Relaxed structures: SrCuGe

In SrCuGe, one Cu atom in 8 was replaced by Li or Fe. All runs used one cell of 24 atoms, in which the atoms and the lattice relaxed.

SrCuGe (P-6m2), relaxed in N12 (VASP):
{"group": "P-6m2", "cell": {"a": 4.207, "c": 4.436}, "sites": [["Cu", "1d", "1/3", "2/3", 0.5], ["Ge", "1f", "2/3", "1/3", 0.5], ["Sr", "1a", 0, 0, 0]]}

SrCuGe (P-6m2), relaxed in r2SCAN+rVV10 (our DFT code):
{"group": "P-6m2", "cell": {"a": 4.145, "c": 4.637}, "sites": [["Cu", "1d", "1/3", "2/3", 0.5], ["Ge", "1f", "2/3", "1/3", 0.5], ["Sr", "1a", 0, 0, 0]]}

SrCuGe (P-6m2), relaxed in HSE06 (our DFT code):
{"group": "P-6m2", "cell": {"a": 4.195, "c": 4.684}, "sites": [["Cu", "1d", "1/3", "2/3", 0.5], ["Ge", "1f", "2/3", "1/3", 0.5], ["Sr", "1a", 0, 0, 0]]}

Li substituting for Cu in SrCuGe (P-6m2), 1 in 8, relaxed in r2SCAN (our DFT code):
{"group": "P-6m2", "cell": {"a": 8.379, "c": 9.318}, "sites": [["Cu", "1b", 0, 0, 0.5], ["Cu", "3j", 0.501, 0.002, 0], ["Cu", "3k", 0.0001, 0.5, 0.5], ["Ge", "1e", "2/3", "1/3", 0], ["Ge", "1f", "2/3", "1/3", 0.5], ["Ge", "3j", 0.1741, 0.3483, 0], ["Ge", "3k", 0.1663, 0.3325, 0.5], ["Li", "1a", 0, 0, 0], ["Sr", "2h", "1/3", "2/3", 0.2526], ["Sr", "6n", 0.3373, 0.1687, 0.2502]]}

Li substituting for Cu in SrCuGe (P-6m2), 1 in 8, relaxed in PBEsol (our DFT code):
{"group": "P-6m2", "cell": {"a": 8.329, "c": 9.172}, "sites": [["Cu", "1b", 0, 0, 0.5], ["Cu", "3j", 0.5013, 0.0026, 0], ["Cu", "3k", 0.0001, 0.5001, 0.5], ["Ge", "1e", "2/3", "1/3", 0], ["Ge", "1f", "2/3", "1/3", 0.5], ["Ge", "3j", 0.1742, 0.3485, 0], ["Ge", "3k", 0.1662, 0.3324, 0.5], ["Li", "1a", 0, 0, 0], ["Sr", "2h", "1/3", "2/3", 0.2533], ["Sr", "6n", 0.3374, 0.1687, 0.2504]]}

Li substituting for Cu in SrCuGe (P-6m2), 1 in 8, relaxed in r2SCAN+rVV10 (our DFT code):
{"group": "P-6m2", "cell": {"a": 8.35, "c": 9.255}, "sites": [["Cu", "1b", 0, 0, 0.5], ["Cu", "3j", 0.5011, 0.0021, 0], ["Cu", "3k", 0.0001, 0.5, 0.5], ["Ge", "1e", "2/3", "1/3", 0], ["Ge", "1f", "2/3", "1/3", 0.5], ["Ge", "3j", 0.174, 0.348, 0], ["Ge", "3k", 0.1662, 0.3325, 0.5], ["Li", "1a", 0, 0, 0], ["Sr", "2h", "1/3", "2/3", 0.2531], ["Sr", "6n", 0.3373, 0.1687, 0.2506]]}

Li substituting for Cu in SrCuGe (P-6m2), 1 in 8, relaxed in HSE06 (our DFT code):
{"group": "P-6m2", "cell": {"a": 8.445, "c": 9.356}, "sites": [["Cu", "1b", 0, 0, 0.5], ["Cu", "3j", 0.5013, 0.0026, 0], ["Cu", "3k", 0.5, 0, 0.5], ["Ge", "1e", "2/3", "1/3", 0], ["Ge", "1f", "2/3", "1/3", 0.5], ["Ge", "3j", 0.1737, 0.3475, 0], ["Ge", "3k", 0.1664, 0.3328, 0.5], ["Li", "1a", 0, 0, 0], ["Sr", "2h", "1/3", "2/3", 0.2523], ["Sr", "6n", 0.3367, 0.1684, 0.2502]]}

Fe substituting for Cu in SrCuGe (P-6m2), 1 in 8, spin-polarized, relaxed in r2SCAN (our DFT code):
{"group": "P-6m2", "cell": {"a": 8.328, "c": 9.367}, "sites": [["Cu", "1b", 0, 0, 0.5], ["Cu", "3j", 0.0004, 0.5002, 0], ["Cu", "3k", 0.0001, 0.5001, 0.5], ["Fe", "1a", 0, 0, 0], ["Ge", "1e", "2/3", "1/3", 0], ["Ge", "1f", "2/3", "1/3", 0.5], ["Ge", "3j", 0.166, 0.3321, 0], ["Ge", "3k", 0.1673, 0.3346, 0.5], ["Sr", "2h", "1/3", "2/3", 0.2494], ["Sr", "6n", 0.3333, 0.1667, 0.2526]]}

Fe substituting for Cu in SrCuGe (P-6m2), 1 in 8, spin-polarized, relaxed in PBEsol (our DFT code):
{"group": "P-6m2", "cell": {"a": 8.266, "c": 9.206}, "sites": [["Cu", "1b", 0, 0, 0.5], ["Cu", "3j", 0.0008, 0.5004, 0], ["Cu", "3k", 0.0001, 0.5, 0.5], ["Fe", "1a", 0, 0, 0], ["Ge", "1e", "2/3", "1/3", 0], ["Ge", "1f", "2/3", "1/3", 0.5], ["Ge", "3j", 0.1636, 0.3272, 0], ["Ge", "3k", 0.1674, 0.3348, 0.5], ["Sr", "2h", "1/3", "2/3", 0.2476], ["Sr", "6n", 0.332, 0.166, 0.251]]}

Fe substituting for Cu in SrCuGe (P-6m2), 1 in 8, spin-polarized, relaxed in N12 (VASP):
{"group": "P-6m2", "cell": {"a": 8.365, "c": 8.965}, "sites": [["Cu", "1b", 0, 0, 0.5], ["Cu", "3j", 0.0003, 0.5002, 0], ["Cu", "3k", 0.5, 0.0001, 0.5], ["Fe", "1a", 0, 0, 0], ["Ge", "1e", "2/3", "1/3", 0], ["Ge", "1f", "2/3", "1/3", 0.5], ["Ge", "3j", 0.1613, 0.3226, 0], ["Ge", "3k", 0.168, 0.3361, 0.5], ["Sr", "2h", "1/3", "2/3", 0.245], ["Sr", "6n", 0.3304, 0.1652, 0.2504]]}

Fe substituting for Cu in SrCuGe (P-6m2), 1 in 8, spin-polarized, relaxed in r2SCAN+rVV10 (our DFT code):
{"group": "P-6m2", "cell": {"a": 8.301, "c": 9.302}, "sites": [["Cu", "1b", 0, 0, 0.5], ["Cu", "3j", 0.0002, 0.5001, 0], ["Cu", "3k", 0.0003, 0.5001, 0.5], ["Fe", "1a", 0, 0, 0], ["Ge", "1e", "2/3", "1/3", 0], ["Ge", "1f", "2/3", "1/3", 0.5], ["Ge", "3j", 0.1661, 0.3323, 0], ["Ge", "3k", 0.1673, 0.3347, 0.5], ["Sr", "2h", "1/3", "2/3", 0.2488], ["Sr", "6n", 0.3334, 0.1667, 0.2524]]}

Fe substituting for Cu in SrCuGe (P-6m2), 1 in 8, spin-polarized, relaxed in HSE06 (our DFT code):
{"group": "P-6m2", "cell": {"a": 8.418, "c": 9.388}, "sites": [["Cu", "1b", 0, 0, 0.5], ["Cu", "3j", 0.0013, 0.5007, 0], ["Cu", "3k", 0.0004, 0.5002, 0.5], ["Fe", "1a", 0, 0, 0], ["Ge", "1e", "2/3", "1/3", 0], ["Ge", "1f", "2/3", "1/3", 0.5], ["Ge", "3j", 0.1668, 0.3335, 0], ["Ge", "3k", 0.1673, 0.3346, 0.5], ["Sr", "2h", "1/3", "2/3", 0.249], ["Sr", "6n", 0.3345, 0.1672, 0.2534]]}
